Relaxed crystal structures

CuC2S2 (C2/m), relaxed in r2SCAN+rVV10:
{"group": "C2/m", "cell": {"a": 15.109, "b": 8.704, "c": 3.868, "beta": 120.27}, "sites": [["Cu", "2b", 0, 0.5, 0], ["Cu", "4e", 0.25, 0.25, 0], ["C", "4i", 0.0927, 0, -0.0036], ["C", "8j", 0.0467, 0.1399, 0.0017], ["S", "4i", 0.2049, 0, -0.0188], ["S", "8j", 0.1079, 0.3117, 0.0327]]}

As2SeS2 (Cm), relaxed in r2SCAN:
{"group": "Cm", "cell": {"a": 6.106, "b": 10.992, "c": 4.982, "beta": 117.6}, "sites": [["As", "4b", 0, 0.3336, 0], ["S", "4b", 0.0828, 0.1857, 0.7393], ["Se", "2a", 0.5135, 0, 0.6926]]}

As2OS2 (Cm), relaxed in r2SCAN+rVV10:
{"group": "Cm", "cell": {"a": 6.087, "b": 9.646, "c": 4.843, "beta": 118.23}, "sites": [["As", "4b", 0, 0.3431, 0], ["S", "4b", 0.0773, 0.185, 0.717], ["O", "2a", 0.4998, 0, 0.7887]]}

P2SeS2 (Cm), relaxed in r2SCAN+rVV10:
{"group": "Cm", "cell": {"a": 5.785, "b": 10.45, "c": 4.83, "beta": 116.91}, "sites": [["P", "4b", 0, 0.3338, 0], ["S", "4b", 0.0871, 0.1847, 0.754], ["Se", "2a", 0.5125, 0, 0.6961]]}

As2SeS2 (Cc), relaxed in r2SCAN+rVV10:
{"group": "Cc", "cell": {"a": 6.202, "b": 10.746, "c": 9.057, "beta": 118.95}, "sites": [["As", "4a", 0.996, 0.3405, 0], ["As", "4a", 0.0152, 0.6592, 0.0016], ["Se", "4a", 0.0696, 0.1702, 0.8565], ["S", "4a", 0.075, 0.8184, 0.8601], ["S", "4a", 0.5043, -0.0033, 0.8335]]}

As2SeS2 (Cc), relaxed in r2SCAN+rVV10:
{"group": "Cc", "cell": {"a": 10.626, "b": 6.268, "c": 8.785, "beta": 113.59}, "sites": [["As", "4a", 0.3405, 0.2499, 0], ["As", "4a", 0.6742, 0.2643, 0.0027], ["Se", "4a", 0.1315, 0.44, 0.8428], ["S", "4a", 0.7715, 0.4411, 0.8507], ["S", "4a", 0.957, 0.8889, 0.8555]]}

As2SeS2 (Cmc21), relaxed in r2SCAN+rVV10:
{"group": "Cmc2_1", "cell": {"a": 10.829, "b": 6.111, "c": 7.975}, "sites": [["As", "8b", 0.3292, 0.0011, 0], ["S", "8b", 0.1796, 0.183, 0.8513], ["Se", "4a", 0, 0.6597, 0.846]]}

As2SeS2 (P21/c), relaxed in r2SCAN+rVV10:
{"group": "P2_1/n", "cell": {"a": 11.586, "b": 9.84, "c": 4.305, "beta": 89.65}, "sites": [["As", "4e", 0.2687, 0.1945, 0.8734], ["As", "4e", 0.494, 0.3215, 0.3859], ["S", "4e", 0.4046, 0.1271, 0.5246], ["Se", "4e", 0.3484, 0.4096, 0.0325], ["S", "4e", 0.1257, 0.2916, 0.5798]]}

As2SeS2 (C2), relaxed in r2SCAN+rVV10:
{"group": "C2", "cell": {"a": 11.696, "b": 4.285, "c": 11.764, "beta": 122.7}, "sites": [["As", "4c", 0.1871, 0.855, 0.0749], ["As", "4c", 0.1819, 0.8625, 0.3576], ["S", "4c", 0.1152, 0.5067, 0.9012], ["S", "4c", 0.1178, 0.5138, 0.4579], ["Se", "4c", 0.2962, 0.536, 0.2764]]}
